Relaxed structures: Pm-3m NbRh3(100) on I41/a BaMoO4(001)

2 cells of NbRh3(100) on 1 of BaMoO4(001), with [01-1] along [100]; the film is strained by +2.4% and +2.4% in the plane and −2.2% along its normal. The learned potential PET-MAD placed the film on the substrate, for up to three pairs of terminations. DFT then relaxed up to 6 Å on each side of the interface, with the rest of the substrate held and the rest of the film rigid, and the same atoms of each slab alone.

The interface (6 Ba, 6 Mo, 6 Nb, 24 O and 18 Rh atoms), relaxed in r2SCAN+rVV10:
60
Lattice="5.5882 0 0 0 5.5882 0 0 0 43.2" pbc="T T F"
O 4.354 2.029 7.192
O 1.219 3.564 7.191
Ba 2.793 5.587 8.128
Mo 5.584 2.792 8.183
O 0.779 1.482 9.121
O 4.805 4.098 9.13
O 3.495 1.492 10.292
O 2.093 4.094 10.293
Ba 5.588 0.001 11.272
Mo 2.795 2.794 11.275
O 1.496 2.102 12.266
O 4.093 3.486 12.266
O 4.093 0.692 13.437
O 1.496 4.896 13.437
Mo 2.794 0 14.429
Ba 0 2.794 14.429
O 2.102 1.299 15.422
O 3.486 4.29 15.422
O 4.896 1.299 16.593
O 0.692 4.29 16.593
Mo 0 0 17.586
Ba 2.794 2.794 17.586
O 1.299 0.692 18.578
O 4.29 4.896 18.578
O 4.29 2.102 19.75
O 1.299 3.486 19.75
Mo 0.002 2.789 20.722
Ba 2.795 5.571 20.822
O 0.674 1.485 21.707
O 4.921 4.095 21.709
O 3.36 1.3 23.169
O 2.232 3.978 23.257
Ba 0.005 0.003 23.851
Mo 2.959 2.699 24.221
O 4.674 3.256 24.699
O 1.621 1.658 25.177
Rh 1.982 3.249 26.678
Nb 4.722 3.202 26.733
Nb 2.055 0.46 26.803
Rh 4.709 0.43 26.855
Rh 0.566 1.823 28.586
Rh 3.337 1.824 28.625
Rh 3.355 4.55 28.588
Rh 0.587 4.601 28.554
Nb 1.94 0.398 30.517
Rh 4.747 0.402 30.493
Rh 1.956 3.208 30.504
Nb 4.774 3.22 30.518
Rh 0.561 1.809 32.367
Rh 3.354 1.808 32.369
Rh 0.559 4.602 32.369
Rh 3.355 4.603 32.367
Nb 1.96 0.411 34.322
Rh 4.752 0.409 34.262
Rh 1.958 3.203 34.262
Nb 4.754 3.206 34.322
Rh 0.562 1.805 36.013
Rh 3.359 1.807 36.013
Rh 0.565 4.601 36.013
Rh 3.356 4.599 36.013

The strained slab of Pm-3m NbRh3(100) alone (6 Nb and 18 Rh atoms), relaxed in r2SCAN+rVV10:
24
Lattice="5.5882 0 0 0 5.5882 0 0 0 22.4" pbc="T T F"
Rh 4.725 0.357 6.523
Rh 1.965 3.19 6.523
Nb 1.961 0.362 6.689
Nb 4.73 3.185 6.69
Rh 0.551 1.774 8.358
Rh 3.345 1.774 8.375
Rh 0.551 4.568 8.377
Rh 3.345 4.568 8.389
Nb 1.943 0.383 10.345
Rh 4.743 0.378 10.302
Rh 1.947 3.17 10.302
Nb 4.747 3.165 10.345
Rh 0.551 1.774 12.173
Rh 3.344 1.774 12.175
Rh 0.55 4.568 12.175
Rh 3.345 4.568 12.173
Nb 1.951 0.377 14.128
Rh 4.742 0.374 14.069
Rh 1.948 3.168 14.069
Nb 4.745 3.171 14.128
Rh 0.552 1.77 15.819
Rh 3.349 1.772 15.819
Rh 0.555 4.566 15.819
Rh 3.346 4.564 15.819

The interface (6 Ba, 6 Mo, 6 Nb, 24 O and 18 Rh atoms), relaxed in r2SCAN+rVV10:
60
Lattice="5.5882 0 0 0 5.5882 0 0 0 43.2" pbc="T T F"
O 4.354 2.029 7.131
O 1.219 3.564 7.13
Mo 5.584 2.792 8.121
Ba 2.793 5.587 8.066
O 0.779 1.482 9.06
O 4.805 4.098 9.069
O 3.495 1.492 10.231
O 2.093 4.094 10.231
Ba 5.588 0.001 11.211
Mo 2.795 2.794 11.214
O 1.496 2.102 12.204
O 4.093 3.486 12.204
O 4.093 0.692 13.376
O 1.496 4.896 13.376
Mo 2.794 0 14.368
Ba 0 2.794 14.368
O 2.102 1.299 15.361
O 3.486 4.29 15.361
O 4.896 1.299 16.532
O 0.692 4.29 16.532
Mo 0 0 17.524
Ba 2.794 2.794 17.524
O 1.299 0.692 18.517
O 4.29 4.896 18.517
O 4.29 2.102 19.688
O 1.299 3.486 19.688
Mo 0 2.794 20.678
Ba 2.794 5.588 20.679
O 0.7 1.501 21.666
O 4.888 4.086 21.667
O 3.519 1.493 22.838
O 2.068 4.091 22.836
Mo 2.794 2.793 23.808
Ba 0.001 5.587 23.835
O 1.474 2.053 24.767
O 4.114 3.535 24.765
Rh 1.369 1.405 26.805
Rh 4.217 4.175 26.805
Rh 4.183 1.388 26.86
Rh 1.403 4.192 26.86
Nb 5.587 2.791 28.543
Nb 2.793 5.585 28.512
Rh 5.587 5.584 28.616
Rh 2.793 2.79 28.658
Rh 1.395 1.393 30.53
Rh 4.195 1.389 30.526
Rh 1.392 4.191 30.526
Rh 4.191 4.187 30.53
Nb 5.585 2.793 32.343
Nb 2.791 5.587 32.343
Rh 2.795 2.788 32.392
Rh 0.001 5.582 32.392
Rh 1.394 1.391 34.302
Rh 4.19 1.392 34.303
Rh 1.396 4.186 34.303
Rh 4.188 4.186 34.302
Nb 0.002 2.793 36.025
Nb 2.796 5.588 36.025
Rh 2.793 2.787 36.123
Rh 5.587 5.581 36.123

The strained slab of Pm-3m NbRh3(100) alone (6 Nb and 18 Rh atoms), relaxed in r2SCAN+rVV10:
24
Lattice="5.5882 0 0 0 5.5882 0 0 0 22.4" pbc="T T F"
Rh 1.395 1.393 6.529
Rh 4.189 1.393 6.529
Rh 1.395 4.187 6.529
Rh 4.189 4.187 6.529
Nb 5.586 2.79 8.217
Nb 2.792 5.585 8.217
Rh 2.792 2.79 8.328
Rh 5.586 5.584 8.328
Rh 1.395 1.393 10.213
Rh 4.19 1.392 10.213
Rh 1.395 4.186 10.213
Rh 4.189 4.187 10.213
Nb 5.584 2.793 12.037
Nb 2.79 5.587 12.037
Rh 2.794 2.788 12.086
Rh 0 5.582 12.086
Rh 1.393 1.391 13.997
Rh 4.189 1.392 13.998
Rh 1.395 4.186 13.998
Rh 4.187 4.185 13.997
Nb 0.001 2.793 15.719
Nb 2.795 5.588 15.719
Rh 2.792 2.787 15.818
Rh 5.586 5.581 15.818
